Relaxed point defects in HfZrO4 (P21)

Each is one defect in a periodic cell, named by the atoms that it adds and removes. Nearby atoms may have rearranged, and its site needn't be the most stable one. Unless it was free, the lattice is the bulk crystal's, which may come from another functional.

F in place of one O atom (FHf32O127Zr32, charge +1), relaxed in r2SCAN:
192
Lattice="10.1029 -10.1568 -0.0008 -10.1029 -10.1568 0.0008 -10.0984 0 -10.5327" pbc="T T T"
Hf -13.976 -15.238 -10.37
Hf -8.926 -15.229 -10.365
Hf -19.072 -10.193 -10.446
Hf -13.972 -10.156 -10.352
Hf -8.921 -10.156 -10.359
Hf -3.868 -10.154 -10.358
Hf -13.981 -5.076 -10.359
Hf -8.924 -5.076 -10.363
O -7.909 -17.058 -9.803
O -12.936 -11.95 -9.832
O -7.89 -11.955 -9.826
O -2.841 -11.956 -9.826
O -12.95 -6.882 -9.827
O -7.889 -6.868 -9.828
O -2.84 -6.878 -9.835
O -7.879 -1.752 -9.813
O -10.199 -19.027 -9.338
O -10.291 -13.953 -9.331
O -5.244 -13.961 -9.324
O -15.383 -8.896 -9.287
O -10.291 -8.88 -9.332
O -5.232 -8.883 -9.329
O -10.287 -3.797 -9.33
O -5.236 -3.809 -9.339
O -10.301 -16.479 -9.121
O -5.229 -16.503 -9.127
O -15.308 -11.436 -9.108
O -10.272 -11.418 -9.123
O -5.218 -11.421 -9.122
O -0.162 -11.41 -9.135
O -10.278 -6.34 -9.126
O -5.221 -6.345 -9.125
F -7.92 -19.63 -8.579
O -12.992 -14.531 -8.615
O -7.951 -14.547 -8.601
O -2.886 -14.529 -8.609
O -13.001 -9.447 -8.6
O -7.933 -9.444 -8.61
O -2.859 -9.433 -8.618
O -7.931 -4.354 -8.614
Zr -13.941 -12.71 -8.071
Zr -8.91 -12.686 -8.061
Zr -3.86 -12.687 -8.057
Zr -13.957 -7.597 -8.063
Zr -8.91 -7.605 -8.062
Zr -3.856 -7.606 -8.064
Zr -8.904 -2.532 -8.061
Zr -8.972 -17.669 -8.031
Zr -11.293 -15.2 -7.722
Zr -6.232 -15.226 -7.731
Zr -16.204 -10.187 -7.66
Zr -1.174 -10.15 -7.732
Zr -11.276 -10.144 -7.731
Zr -6.225 -10.147 -7.73
Zr -11.277 -5.064 -7.727
Zr -6.227 -5.069 -7.735
O -7.212 -17.083 -7.192
O -12.248 -11.992 -7.188
O -7.199 -11.99 -7.187
O -2.144 -11.98 -7.189
O -12.256 -6.905 -7.182
O -7.202 -6.904 -7.183
O -2.145 -6.901 -7.185
O -7.195 -1.807 -7.18
O -9.917 -13.956 -6.662
O -4.865 -13.965 -6.669
O -9.911 -8.88 -6.671
O -4.856 -8.883 -6.666
O 0.209 -8.875 -6.693
O -9.914 -3.8 -6.668
O -4.867 -3.8 -6.669
O -14.924 -8.887 -6.633
O -9.901 -16.488 -6.471
O -4.861 -16.503 -6.465
O -14.94 -11.414 -6.46
O -9.896 -11.415 -6.463
O -4.846 -11.423 -6.457
O 0.21 -11.416 -6.467
O -9.901 -6.339 -6.46
O -4.848 -6.341 -6.462
O -7.247 -14.494 -5.967
O -2.199 -14.486 -5.965
O -12.283 -9.422 -5.955
O -7.243 -9.413 -5.962
O -2.186 -9.414 -5.963
O 2.865 -9.421 -6.008
O -7.252 -4.329 -5.966
O -2.205 -4.324 -5.967
Hf -6.222 -17.769 -5.429
Hf -11.265 -12.684 -5.431
Hf -6.215 -12.693 -5.433
Hf -1.165 -12.692 -5.433
Hf -11.267 -7.613 -5.433
Hf -6.216 -7.616 -5.43
Hf -1.178 -7.617 -5.427
Hf -6.227 -2.552 -5.423
Hf -8.918 -15.225 -5.088
Hf -3.872 -15.232 -5.094
Hf -8.918 -10.153 -5.093
Hf -3.871 -10.154 -5.089
Hf 1.189 -10.156 -5.094
Hf -13.953 -10.144 -5.065
Hf -8.927 -5.074 -5.09
Hf -3.876 -5.077 -5.088
O -2.845 -17.033 -4.562
O -7.892 -11.956 -4.562
O -2.841 -11.951 -4.562
O 2.211 -11.951 -4.562
O -7.892 -6.874 -4.556
O -2.843 -6.876 -4.56
O 2.207 -6.875 -4.571
O -2.836 -1.786 -4.555
O -5.24 -13.958 -4.066
O -0.191 -13.959 -4.064
O -10.29 -8.883 -4.07
O -5.241 -8.882 -4.056
O -0.184 -8.883 -4.077
O 4.856 -8.879 -4.059
O -5.244 -3.807 -4.063
O -0.19 -3.805 -4.068
O -5.232 -16.497 -3.863
O -0.175 -16.501 -3.857
O -10.273 -11.425 -3.86
O -0.169 -11.419 -3.863
O 4.88 -11.424 -3.861
O -5.226 -6.345 -3.855
O -0.174 -6.344 -3.865
O -5.227 -11.417 -3.848
O 2.174 -9.444 -3.358
O -2.892 -19.594 -3.332
O -7.94 -14.525 -3.346
O -2.891 -14.531 -3.34
O 2.165 -14.527 -3.34
O -7.938 -9.45 -3.328
O -2.889 -9.444 -3.338
O -2.889 -4.37 -3.341
Zr -3.873 -17.753 -2.794
Zr -8.91 -12.696 -2.805
Zr -3.862 -12.688 -2.795
Zr 1.189 -12.688 -2.793
Zr -8.913 -7.608 -2.798
Zr -3.867 -7.608 -2.786
Zr 1.189 -7.61 -2.798
Zr -3.868 -2.536 -2.792
Zr -6.231 -15.224 -2.465
Zr -1.182 -15.229 -2.463
Zr -11.295 -10.155 -2.484
Zr -6.23 -10.148 -2.455
Zr -1.179 -10.149 -2.467
Zr 3.876 -10.148 -2.463
Zr -6.231 -5.072 -2.46
Zr -1.181 -5.074 -2.468
O -2.155 -17.071 -1.916
O -7.22 -11.973 -1.905
O -2.152 -11.987 -1.923
O 2.9 -11.989 -1.919
O -7.209 -6.911 -1.903
O -2.155 -6.91 -1.918
O 2.896 -6.906 -1.921
O -2.159 -1.834 -1.921
O -4.871 -13.961 -1.404
O 0.188 -13.969 -1.401
O -9.927 -8.902 -1.422
O -4.879 -8.882 -1.377
O 0.183 -8.886 -1.408
O 5.244 -8.884 -1.398
O -4.87 -3.807 -1.397
O 0.18 -3.808 -1.406
O -4.857 -16.499 -1.2
O 0.197 -16.514 -1.187
O -9.915 -11.435 -1.208
O -4.858 -11.422 -1.183
O 0.202 -11.424 -1.197
O 5.252 -11.42 -1.193
O -4.854 -6.344 -1.193
O 0.2 -6.346 -1.197
O -2.202 -14.49 -0.7
O 2.852 -14.498 -0.69
O -2.204 -9.416 -0.696
O 2.852 -9.412 -0.702
O 7.922 -9.428 -0.69
O -2.204 -4.34 -0.696
O 2.845 -4.322 -0.704
O -7.269 -9.412 -0.649
Hf -1.177 -17.783 -0.169
Hf -6.223 -12.695 -0.16
Hf -1.165 -12.692 -0.17
Hf 3.883 -12.694 -0.165
Hf -6.226 -7.608 -0.156
Hf -1.17 -7.618 -0.17
Hf 3.881 -7.619 -0.166
Hf -1.191 -2.556 -0.169

One O vacancy (Hf16O63Zr16, charge +2), loosely relaxed in HSE06:
95
Lattice="-0.0045 0 10.5335 10.1007 0 5.266 -0.0022 10.1568 5.2668" pbc="T T T"
O 0.163 1.265 1.202
Zr 1.088 2.718 2.542
O 2.851 3.286 3.364
O 0.177 1.293 3.811
O 0.151 6.348 3.847
O 5.292 1.255 3.927
O 0.159 3.838 4.075
O 2.783 0.784 4.323
O 2.805 5.891 4.538
O 7.969 0.697 4.591
Hf 3.872 2.531 5.097
Hf 1.17 5.097 5.446
Hf 6.273 0.004 5.496
O 2.213 3.315 5.973
O 7.257 3.268 5.965
O 2.279 8.574 6.08
O 4.865 6.333 6.441
O 4.867 1.26 6.48
O 4.874 3.8 6.676
O 2.217 0.757 7.114
O 7.302 0.776 7.164
O 7.21 5.78 7.155
O 2.19 5.864 7.153
Zr 1.179 2.543 7.71
Zr 6.231 2.555 7.736
Zr 1.182 7.628 7.732
Zr 6.266 7.558 7.712
Zr 3.871 0.001 8.08
Zr 3.862 5.077 8.057
Zr 8.884 5.105 8.075
Zr 4.076 10.046 8.18
O 2.848 3.284 8.641
O 7.918 3.275 8.629
O 7.915 8.322 8.603
O 2.894 8.36 8.641
O 0.144 1.239 9.038
O 0.172 6.341 9.107
O 5.206 6.348 9.113
O 5.212 1.268 9.153
O 0.174 3.786 9.349
O 5.225 3.814 9.331
O 0.205 8.893 9.312
O 5.263 8.884 9.366
O 7.892 0.739 9.826
O 2.828 5.83 9.821
O 7.862 5.832 9.816
O 2.795 0.794 9.892
Hf 8.891 2.529 10.364
Hf 3.852 2.559 10.369
Hf 3.864 7.58 10.381
Hf 8.883 7.589 10.359
Hf 1.164 5.066 10.686
Hf 6.203 5.066 10.708
Hf 1.181 10.153 10.691
O 2.196 3.271 11.313
O 7.236 3.272 11.26
O 2.228 8.389 11.255
O 7.245 8.36 11.258
O 9.916 1.261 11.686
O 4.855 6.342 11.736
O 9.919 6.362 11.728
O 4.731 1.236 11.818
O 4.865 3.807 11.946
O 9.922 3.811 11.946
O 9.925 8.898 11.896
O 4.888 8.891 11.985
O 2.152 5.793 12.438
O 7.217 5.787 12.445
O 7.163 0.733 12.456
Zr 6.214 2.558 13.007
Zr 1.174 7.597 12.973
Zr 6.236 7.597 13.016
Zr 3.848 5.085 13.334
Zr 8.907 5.071 13.339
Zr 8.934 10.135 13.342
O 7.916 3.244 13.914
O 2.803 8.411 13.947
O 7.934 8.356 13.877
O 5.196 6.348 14.385
O 0.128 8.845 14.536
O 5.198 3.8 14.601
O 5.211 8.882 14.628
O 7.873 5.846 15.072
Hf 8.923 2.507 15.615
Hf 3.864 7.62 15.645
Hf 8.926 7.611 15.612
Hf 1.096 10.059 15.766
Hf 6.217 5.055 15.95
Hf 6.211 10.149 15.975
O 7.283 8.391 16.507
O 9.908 6.348 16.979
O 9.871 3.824 17.215
O 4.928 8.85 17.232
O 9.943 8.891 17.181
Zr 8.868 10.135 18.536

One O vacancy (Hf16O63Zr16, charge +1, atomic moments summing to 0.4 μB), loosely relaxed in HSE06:
95
Lattice="-0.0045 0 10.5335 10.1007 0 5.266 -0.0022 10.1568 5.2668" pbc="T T T"
Zr 1.141 2.622 2.502
O 2.874 3.269 3.351
O 0.173 1.273 3.82
O 0.152 6.348 3.843
O 5.253 1.264 3.881
O 0.178 3.815 4.071
O 2.808 0.773 4.458
O 2.817 5.857 4.541
O 7.923 0.725 4.57
Hf 3.868 2.534 5.095
Hf 1.168 5.088 5.442
Hf 6.24 0.001 5.462
O 2.21 3.309 5.978
O 7.259 3.281 5.972
O 2.227 8.446 6.01
O 10.084 1.275 6.447
O 4.862 6.341 6.445
O 4.862 1.267 6.465
O 4.877 3.805 6.683
O 2.19 0.74 7.155
O 7.262 0.751 7.167
O 2.176 5.831 7.167
O 7.215 5.801 7.166
Zr 1.175 2.539 7.72
Zr 6.229 2.545 7.735
Zr 1.179 7.627 7.731
Zr 6.239 7.593 7.719
Zr 3.855 5.074 8.062
Zr 8.896 5.089 8.066
Zr 3.951 10.127 8.111
O 2.855 3.269 8.634
O 7.919 3.269 8.621
O 7.911 8.336 8.611
O 2.872 8.363 8.62
O 0.149 1.252 9.07
O 5.206 1.267 9.133
O 0.164 6.344 9.109
O 5.205 6.353 9.109
O 0.172 3.797 9.344
O 5.221 3.811 9.339
O 0.184 8.889 9.33
O 5.221 8.901 9.343
O 7.883 0.749 9.819
O 2.826 5.834 9.817
O 7.87 5.832 9.815
O 2.809 0.764 9.881
Hf 3.852 2.543 10.375
Hf 8.903 2.533 10.357
Hf 3.861 7.601 10.363
Hf 8.894 7.596 10.359
Hf 1.161 5.07 10.693
Hf 6.207 5.07 10.702
Hf 1.172 10.15 10.698
O 7.246 3.284 11.25
O 2.212 8.38 11.246
O 7.241 8.365 11.244
O 2.192 3.28 11.277
O 9.912 1.267 11.698
O 4.854 6.349 11.723
O 9.911 6.356 11.723
O 4.794 1.252 11.77
O 4.868 3.809 11.948
O 9.922 3.811 11.947
O 9.919 8.895 11.924
O 4.876 8.892 11.964
O 7.191 0.736 12.446
O 2.157 5.799 12.438
O 7.213 5.797 12.442
Zr 6.224 2.555 13.003
Zr 1.176 7.603 12.983
Zr 6.226 7.609 13.004
Zr 3.851 5.082 13.331
Zr 8.903 5.076 13.333
Zr 8.92 10.145 13.338
Zr 3.86 10.154 13.339
O 7.915 3.258 13.899
O 2.835 8.375 13.908
O 7.922 8.35 13.878
O 5.201 6.348 14.379
O 5.212 3.808 14.607
O 0.15 8.868 14.578
O 5.217 8.885 14.616
O 7.874 5.843 15.078
Hf 8.924 2.518 15.625
Hf 3.863 7.612 15.63
Hf 8.916 7.612 15.618
Hf 1.117 10.093 15.862
Hf 6.219 5.063 15.962
Hf 6.209 10.152 15.971
O 7.264 8.387 16.509
O 9.906 6.349 16.981
O 9.895 3.816 17.215
O 4.888 8.874 17.222
O 9.932 8.888 17.204
Zr 8.882 10.147 18.565

One O vacancy (Hf16O63Zr16), relaxed in HSE06:
95
Lattice="-0.0045 0 10.5335 10.1007 0 5.266 -0.0022 10.1568 5.2668" pbc="T T T"
Zr 1.197 2.542 2.467
Zr 3.863 0.012 2.783
O 2.897 3.261 3.342
O 0.163 1.274 3.843
O 5.221 1.268 3.848
O 0.167 6.352 3.848
O 0.177 3.817 4.089
O 2.812 0.774 4.497
O 7.901 0.753 4.559
O 2.837 5.833 4.55
Hf 3.875 2.539 5.089
Hf 1.173 0 5.431
Hf 1.173 5.082 5.445
O 2.214 3.3 5.978
O 7.262 3.29 5.981
O 2.211 8.378 5.972
O 4.865 1.266 6.451
O 9.993 1.277 6.45
O 4.867 6.345 6.454
O 4.881 3.806 6.69
O 2.182 0.729 7.17
O 7.242 0.734 7.173
O 2.174 5.815 7.181
O 7.225 5.805 7.181
Zr 1.182 2.543 7.729
Zr 6.233 2.537 7.737
Zr 1.186 7.65 7.729
Zr 6.23 7.614 7.733
Zr 8.928 0 8.066
Zr 3.854 5.07 8.071
Zr 8.916 5.076 8.068
O 2.869 3.253 8.629
O 7.92 3.267 8.623
O 7.917 8.348 8.618
O 2.883 8.354 8.61
O 0.161 1.273 9.1
O 5.209 1.265 9.119
O 5.212 6.347 9.11
O 0.167 6.36 9.114
O 0.182 3.815 9.342
O 0.175 8.894 9.341
O 5.228 8.89 9.346
O 5.223 3.803 9.354
O 7.885 0.754 9.818
O 2.833 5.833 9.821
O 7.883 5.83 9.822
O 2.83 0.742 9.858
Hf 3.848 2.522 10.39
Hf 8.92 2.537 10.36
Hf 3.871 7.613 10.356
Hf 8.914 7.61 10.358
Hf 1.165 5.082 10.705
Hf 6.219 5.068 10.703
Hf 6.228 10.152 10.703
O 2.21 8.381 11.237
O 7.247 8.366 11.24
O 2.194 3.301 11.254
O 7.257 3.29 11.251
O 4.842 1.255 11.741
O 9.917 1.273 11.716
O 4.862 6.349 11.72
O 9.913 6.355 11.725
O 9.904 8.885 11.929
O 4.879 3.805 11.958
O 9.929 3.814 11.956
O 4.877 8.891 11.957
O 7.215 0.73 12.446
O 2.167 5.81 12.444
O 7.219 5.801 12.448
Zr 6.237 2.543 13.008
Zr 1.179 7.619 12.995
Zr 6.235 7.615 12.998
Zr 8.908 0.001 13.327
Zr 3.859 5.079 13.332
Zr 8.916 5.086 13.334
Zr 3.864 10.152 13.333
O 7.925 3.267 13.895
O 2.868 8.347 13.887
O 7.924 8.346 13.883
O 5.214 6.349 14.38
O 5.233 3.812 14.615
O 0.17 8.886 14.597
O 5.23 8.886 14.608
O 7.885 5.837 15.087
Hf 8.932 2.537 15.63
Hf 3.875 7.607 15.626
Hf 8.917 7.615 15.625
Hf 6.228 5.07 15.977
Hf 1.166 10.13 15.955
Hf 6.222 10.149 15.971
O 7.255 8.377 16.512
O 9.911 6.355 16.99
O 9.912 3.812 17.211
O 4.873 8.883 17.214
O 9.927 8.893 17.211

One O vacancy (Hf16O63Zr16, charge -1, atomic moments summing to 0.6 μB), relaxed in HSE06:
95
Lattice="-0.0045 0 10.5335 10.1007 0 5.266 -0.0022 10.1568 5.2668" pbc="T T T"
Zr 1.232 2.533 2.457
O 2.869 3.328 3.374
O 0.157 1.289 3.849
O 5.194 1.278 3.847
O 0.171 6.36 3.849
O 0.164 3.831 4.107
O 2.781 0.787 4.482
O 7.893 0.761 4.556
O 2.846 5.844 4.557
Hf 3.88 2.536 5.072
Hf 1.161 0.008 5.427
Hf 1.186 5.086 5.453
O 2.208 8.357 5.941
O 2.216 3.294 5.985
O 7.265 3.292 5.985
O 4.856 1.264 6.442
O 9.986 1.282 6.459
O 4.87 6.343 6.46
O 4.884 3.803 6.699
O 2.174 0.725 7.171
O 7.238 0.729 7.166
O 2.182 5.803 7.186
O 7.227 5.807 7.19
Zr 1.185 2.546 7.733
Zr 6.229 2.529 7.742
Zr 6.207 7.631 7.74
Zr 1.191 7.695 7.723
Zr 3.72 10.153 7.986
Zr 8.939 0.012 8.058
Zr 3.848 5.064 8.085
Zr 8.919 5.077 8.076
O 2.87 3.236 8.636
O 7.913 3.268 8.624
O 2.93 8.253 8.609
O 7.924 8.344 8.615
O 0.16 1.283 9.108
O 5.203 1.258 9.097
O 5.227 6.329 9.117
O 0.172 6.372 9.125
O 0.183 3.824 9.345
O 0.16 8.902 9.344
O 5.249 8.876 9.337
O 5.219 3.788 9.375
O 7.887 0.762 9.809
O 2.848 5.809 9.84
O 7.888 5.819 9.832
O 2.836 0.718 9.863
Hf 3.838 2.497 10.421
Hf 8.921 2.546 10.361
Hf 3.882 7.607 10.35
Hf 8.916 7.612 10.356
Hf 1.163 5.097 10.709
Hf 6.221 5.054 10.711
Hf 6.208 10.153 10.677
O 2.207 8.388 11.224
O 7.232 8.356 11.227
O 2.192 3.332 11.251
O 7.261 3.29 11.258
O 4.909 1.25 11.696
O 9.915 1.278 11.72
O 4.871 6.343 11.726
O 9.921 6.356 11.727
O 4.872 8.894 11.944
O 9.849 8.88 11.892
O 4.876 3.794 11.983
O 9.933 3.817 11.966
O 7.235 0.719 12.446
O 2.171 5.83 12.447
O 7.228 5.805 12.454
Zr 6.229 2.515 13.019
Zr 1.183 7.63 12.995
Zr 6.241 7.623 12.986
Zr 8.917 0.002 13.335
Zr 3.863 5.093 13.339
Zr 8.926 5.095 13.336
Zr 3.863 10.152 13.324
O 7.925 3.268 13.896
O 2.884 8.34 13.871
O 7.924 8.347 13.882
O 5.227 6.355 14.385
O 5.235 3.82 14.625
O 0.181 8.891 14.592
O 5.241 8.888 14.588
O 7.892 5.833 15.095
Hf 8.932 2.544 15.63
Hf 3.891 7.612 15.622
Hf 8.915 7.615 15.627
Hf 6.232 5.072 15.989
Hf 1.169 10.126 15.992
Hf 6.231 10.143 15.962
O 7.253 8.367 16.515
O 9.907 6.363 17.001
O 9.918 3.815 17.216
O 4.862 8.878 17.184
O 9.925 8.898 17.209

One O vacancy (Hf16O63Zr16, charge -2), relaxed in HSE06:
95
Lattice="-0.0045 0 10.5335 10.1007 0 5.266 -0.0022 10.1568 5.2668" pbc="T T T"
Zr 1.334 2.405 2.413
Zr 3.645 -0.001 2.643
O 2.847 3.363 3.396
O 5.168 1.275 3.833
O 0.174 6.374 3.843
O 0.136 1.326 3.878
O 0.109 3.876 4.166
O 2.736 0.84 4.409
O 7.881 0.775 4.548
O 2.848 5.853 4.564
Hf 3.879 2.542 5.066
Hf 1.151 0.03 5.414
Hf 1.189 5.09 5.462
O 2.242 8.369 5.948
O 2.218 3.298 5.994
O 7.268 3.293 5.994
O 4.848 1.256 6.425
O 9.966 1.273 6.457
O 4.876 6.338 6.459
O 4.885 3.795 6.716
O 2.18 0.734 7.142
O 7.239 0.722 7.16
O 2.19 5.809 7.196
O 7.232 5.8 7.199
Zr 1.184 2.548 7.744
Zr 6.204 7.628 7.747
Zr 1.186 7.735 7.724
Zr 6.226 2.515 7.755
Zr 8.976 0.019 8.048
Zr 3.837 5.05 8.102
Zr 8.938 5.055 8.084
O 7.894 3.266 8.635
O 2.942 8.259 8.607
O 7.929 8.35 8.609
O 2.856 3.229 8.651
O 5.2 1.242 9.082
O 0.157 1.301 9.115
O 5.22 6.318 9.113
O 0.167 6.39 9.127
O 5.265 8.86 9.332
O 0.178 3.841 9.36
O 5.202 3.772 9.402
O 0.146 8.909 9.351
O 2.835 0.688 9.818
O 7.888 0.761 9.8
O 2.838 5.828 9.841
O 7.875 5.82 9.833
Hf 3.885 7.61 10.344
Hf 8.915 7.606 10.343
Hf 8.921 2.556 10.371
Hf 3.79 2.439 10.465
Hf 6.214 5.036 10.711
Hf 1.159 5.111 10.725
Hf 6.206 10.149 10.667
O 7.222 8.348 11.216
O 2.211 8.418 11.211
O 7.261 3.293 11.272
O 2.209 3.406 11.251
O 4.952 1.232 11.679
O 9.912 1.283 11.73
O 4.872 6.334 11.72
O 9.924 6.352 11.724
O 4.873 8.886 11.934
O 9.802 8.851 11.856
O 4.883 3.781 12.02
O 9.939 3.817 11.998
O 7.253 0.712 12.442
O 2.181 5.869 12.449
O 7.232 5.806 12.458
Zr 6.234 2.499 13.03
Zr 1.181 7.649 12.995
Zr 6.251 7.622 12.976
Zr 8.93 0.01 13.346
Zr 3.858 5.096 13.337
Zr 8.932 5.105 13.341
Zr 3.862 10.147 13.31
O 7.923 3.276 13.905
O 2.895 8.332 13.862
O 7.926 8.343 13.88
O 5.231 6.35 14.379
O 5.233 3.817 14.644
O 0.192 8.9 14.586
O 5.25 8.881 14.578
O 7.892 5.831 15.103
Hf 8.939 2.558 15.64
Hf 3.909 7.608 15.616
Hf 8.912 7.615 15.63
Hf 6.25 10.133 15.948
Hf 6.238 5.068 16.005
Hf 1.185 10.112 16.047
O 7.249 8.355 16.514
O 9.901 6.368 17.011
O 9.938 3.793 17.235
O 4.865 8.871 17.176
O 9.923 8.908 17.201

One O vacancy (Hf16O63Zr16, charge -3, atomic moments summing to 0.7 μB), loosely relaxed in HSE06:
95
Lattice="-0.0045 0 10.5335 10.1007 0 5.266 -0.0022 10.1568 5.2668" pbc="T T T"
Zr 1.564 2.083 2.467
Zr 3.708 0.023 2.628
O 2.852 3.434 3.455
O 5.172 1.264 3.832
O 0.173 6.376 3.825
O 0.114 1.296 3.905
O 0.043 3.912 4.212
O 2.678 0.928 4.375
O 7.882 0.768 4.555
O 2.838 5.891 4.575
Hf 3.873 2.565 5.059
Hf 1.133 0.046 5.414
Hf 1.191 5.082 5.448
O 2.226 3.325 6.027
O 7.226 3.263 5.984
O 2.253 8.399 5.969
O 4.835 1.247 6.412
O 4.876 6.335 6.449
O 9.943 1.27 6.491
O 4.868 3.795 6.72
O 2.178 0.752 7.121
O 7.223 0.711 7.166
O 2.184 5.83 7.203
O 7.232 5.793 7.196
Zr 6.21 7.614 7.741
Zr 1.185 7.722 7.723
Zr 6.212 2.51 7.755
Zr 1.178 2.554 7.757
Zr 8.983 0.024 8.037
Zr 3.822 5.041 8.111
Zr 8.95 5.031 8.072
O 7.873 3.261 8.634
O 2.915 8.293 8.618
O 7.924 8.355 8.602
O 2.842 3.235 8.683
O 5.194 1.231 9.067
O 0.163 1.301 9.139
O 5.197 6.316 9.093
O 0.155 6.385 9.104
O 0.202 3.832 9.348
O 5.272 8.845 9.337
O 0.161 8.894 9.342
O 5.195 3.769 9.407
O 2.833 0.673 9.757
O 7.878 0.762 9.793
O 2.822 5.832 9.842
O 7.848 5.847 9.828
Hf 3.874 7.61 10.339
Hf 8.918 7.602 10.332
Hf 8.913 2.556 10.368
Hf 3.75 2.4 10.487
Hf 6.209 5.03 10.703
Hf 6.212 10.145 10.669
Hf 1.155 5.07 10.767
O 7.239 8.354 11.219
O 2.224 8.457 11.214
O 7.271 3.305 11.282
O 2.226 3.406 11.335
O 4.988 1.233 11.657
O 9.905 1.295 11.746
O 4.882 6.335 11.699
O 9.927 6.345 11.706
O 9.828 8.839 11.858
O 4.88 8.875 11.927
O 4.897 3.784 12.036
O 9.945 3.816 12.016
O 7.26 0.709 12.441
O 2.191 5.903 12.444
O 7.237 5.806 12.459
Zr 6.24 2.503 13.032
Zr 6.254 7.614 12.97
Zr 1.174 7.665 12.99
Zr 3.839 5.088 13.338
Zr 8.932 5.095 13.338
Zr 3.86 10.146 13.287
Zr 8.929 0.018 13.361
O 7.932 3.274 13.913
O 2.896 8.336 13.86
O 7.927 8.34 13.875
O 5.226 6.347 14.373
O 5.255 3.81 14.645
O 0.186 8.894 14.567
O 5.257 8.876 14.564
O 7.892 5.827 15.106
Hf 3.911 7.617 15.612
Hf 8.923 7.611 15.618
Hf 8.956 2.576 15.675
Hf 6.261 10.121 15.933
Hf 6.24 5.061 16.004
Hf 1.199 10.14 16.049
O 7.26 8.345 16.508
O 9.928 6.404 17.002
O 9.812 3.874 17.138
O 4.885 8.861 17.158
O 9.919 8.93 17.189

One O vacancy (Hf16O63Zr16, charge -4), loosely relaxed in HSE06:
95
Lattice="-0.0045 0 10.5335 10.1007 0 5.266 -0.0022 10.1568 5.2668" pbc="T T T"
Zr 1.621 2.059 2.417
Zr 3.757 0.055 2.653
O 2.808 3.485 3.512
O 0.17 6.38 3.813
O 0.141 1.295 3.912
O 5.219 1.26 3.863
O 0.033 3.922 4.22
O 2.701 0.911 4.399
O 7.894 0.755 4.562
O 2.835 5.898 4.581
Hf 3.866 2.566 5.048
Hf 1.133 0.059 5.416
Hf 1.205 5.073 5.447
O 7.214 3.255 5.981
O 2.231 8.366 5.953
O 2.229 3.316 6.056
O 4.829 1.25 6.425
O 4.88 6.339 6.431
O 9.884 1.272 6.519
O 4.849 3.793 6.702
O 2.17 0.75 7.139
O 7.205 0.696 7.181
O 2.182 5.809 7.213
O 7.222 5.784 7.194
Zr 6.203 7.615 7.73
Zr 1.198 7.717 7.712
Zr 6.192 2.519 7.771
Zr 1.179 2.558 7.775
Zr 8.992 0.035 8.034
Zr 3.827 5.016 8.131
Zr 8.944 5.032 8.073
O 7.897 3.239 8.618
O 2.912 8.312 8.609
O 7.92 8.351 8.589
O 2.832 3.21 8.747
O 5.203 1.219 9.085
O 0.161 1.306 9.15
O 5.179 6.334 9.078
O 0.147 6.394 9.093
O 5.256 3.803 9.335
O 0.171 8.901 9.331
O 5.275 8.856 9.333
O 0.212 3.842 9.361
O 2.861 0.531 9.746
O 7.895 0.752 9.799
O 7.841 5.845 9.82
O 2.816 5.851 9.834
Hf 3.87 7.623 10.328
Hf 8.925 7.603 10.323
Hf 8.922 2.552 10.365
Hf 3.597 2.261 10.587
Hf 6.195 5.016 10.689
Hf 6.222 10.152 10.681
Hf 1.198 0.005 10.805
Hf 1.162 5.096 10.779
O 7.245 8.347 11.211
O 2.222 8.471 11.203
O 7.279 3.299 11.271
O 2.282 3.541 11.439
O 4.989 1.211 11.671
O 4.884 6.339 11.674
O 9.932 6.34 11.689
O 9.903 1.306 11.757
O 9.831 8.839 11.857
O 4.885 8.868 11.913
O 4.922 3.802 12.044
O 9.946 3.816 12.025
O 7.257 0.708 12.437
O 2.184 5.956 12.446
O 7.245 5.803 12.455
Zr 6.234 2.52 13.027
Zr 6.255 7.603 12.962
Zr 1.165 7.695 12.991
Zr 3.808 5.088 13.314
Zr 8.934 5.097 13.333
Zr 3.875 10.139 13.274
Zr 8.925 0.025 13.36
O 2.916 8.306 13.829
O 7.933 3.276 13.913
O 7.93 8.332 13.866
O 5.22 6.333 14.354
O 0.177 8.901 14.547
O 5.274 8.862 14.55
O 5.247 3.801 14.634
O 7.888 5.826 15.106
Hf 3.9 7.622 15.598
Hf 8.924 7.62 15.604
Hf 8.956 2.58 15.683
Hf 6.262 10.119 15.915
Hf 6.23 5.056 15.993
O 7.257 8.339 16.495
O 9.921 6.42 16.998
O 9.799 3.891 17.121
O 4.882 8.862 17.144
O 9.906 8.944 17.17
